Relaxed surfaces of LaO (Fm-3m)

Miller indices refer to the conventional cell with roughly a = 5.2 Å. A slab's termination, or an adsorbate's site, needn't be the most stable one. Unless it was free, the lattice is the bulk crystal's, which may come from another functional.

A (100) slab (4 La and 4 O atoms), relaxed in r2SCAN:
8
Lattice="3.6406 0 0 0 3.6406 0 0 0 23.363" pbc="T T F"
La 0 0 7.877
O 1.82 1.82 7.894
O 0 0 10.255
La 1.82 1.82 10.478
La 0 0 12.884
O 1.82 1.82 13.108
O 0 0 15.469
La 1.82 1.82 15.486

A (100) slab with H added as an adsorbate (1 H, 16 La and 16 O atoms), relaxed in r2SCAN with the first 16 atoms held:
33
Lattice="7.2813 0 0 0 7.2813 0 0 0 23.363" pbc="T T F"
La 0 0 6.627
La 3.641 0 6.627
O 1.82 1.82 6.644
O 5.461 1.82 6.644
La 0 3.641 6.627
La 3.641 3.641 6.627
O 1.82 5.461 6.644
O 5.461 5.461 6.644
O 0 0 9.005
O 3.641 0 9.005
O 0 3.641 9.005
O 3.641 3.641 9.005
La 1.82 1.82 9.228
La 5.461 1.82 9.228
La 1.82 5.461 9.228
La 5.461 5.461 9.228
La 0.018 0 11.598
La 3.622 0 11.598
La 3.656 3.641 11.691
La 7.266 3.641 11.691
O 5.461 1.758 11.824
O 5.461 5.523 11.824
O 1.82 1.812 11.937
O 1.82 5.469 11.937
O 3.717 0 14.044
O 7.205 0 14.044
La 5.461 1.861 14.181
La 5.461 5.421 14.181
La 1.82 1.762 14.369
O 0.054 3.641 14.358
O 3.586 3.641 14.358
La 1.82 5.519 14.369
H 1.82 0 16.046

A (100) slab with H added as an adsorbate (1 H, 16 La and 16 O atoms), relaxed in r2SCAN with the first 16 atoms held:
33
Lattice="7.2813 0 0 0 7.2813 0 0 0 23.363" pbc="T T F"
La 0 0 6.627
La 3.641 0 6.627
O 1.82 1.82 6.644
O 5.461 1.82 6.644
La 0 3.641 6.627
La 3.641 3.641 6.627
O 1.82 5.461 6.644
O 5.461 5.461 6.644
O 0 0 9.005
O 3.641 0 9.005
O 0 3.641 9.005
O 3.641 3.641 9.005
La 1.82 1.82 9.228
La 5.461 1.82 9.228
La 1.82 5.461 9.228
La 5.461 5.461 9.228
La 0.011 0.011 11.584
La 3.633 0.009 11.637
La 0.009 3.633 11.637
La 3.635 3.635 11.672
O 1.81 1.81 11.849
O 5.474 1.801 11.893
O 1.801 5.474 11.893
O 5.48 5.48 11.856
O 7.208 7.208 14.006
O 3.692 0.005 14.229
O 0.005 3.692 14.229
La 5.44 5.44 14.202
La 5.515 1.814 14.256
La 1.854 1.854 14.327
O 3.661 3.661 14.328
La 1.814 5.515 14.256
H 1.046 1.046 16.345

A (100) slab with CH3 added as an adsorbate (1 C, 3 H, 16 La and 16 O atoms), relaxed in r2SCAN with the first 16 atoms held:
36
Lattice="7.2813 0 0 0 7.2813 0 0 0 23.363" pbc="T T F"
La 0 0 6.627
La 3.641 0 6.627
O 1.82 1.82 6.644
O 5.461 1.82 6.644
La 0 3.641 6.627
La 3.641 3.641 6.627
O 1.82 5.461 6.644
O 5.461 5.461 6.644
O 0 0 9.005
O 3.641 0 9.005
O 0 3.641 9.005
O 3.641 3.641 9.005
La 1.82 1.82 9.228
La 5.461 1.82 9.228
La 1.82 5.461 9.228
La 5.461 5.461 9.228
La 3.641 0.021 11.598
La 3.641 3.619 11.598
La 0 3.65 11.678
La 0 7.272 11.678
O 1.878 5.461 11.835
O 5.406 5.461 11.833
O 1.824 1.82 11.946
O 5.456 1.82 11.939
O 3.647 3.725 14.051
O 3.647 7.197 14.051
La 1.788 5.461 14.187
La 5.499 5.461 14.185
O 0 0.049 14.335
O 0 3.592 14.335
La 1.888 1.82 14.384
La 5.393 1.82 14.378
C 3.563 1.82 16.545
H 3.004 0.937 16.908
H 3.004 2.703 16.908
H 4.469 1.82 17.175
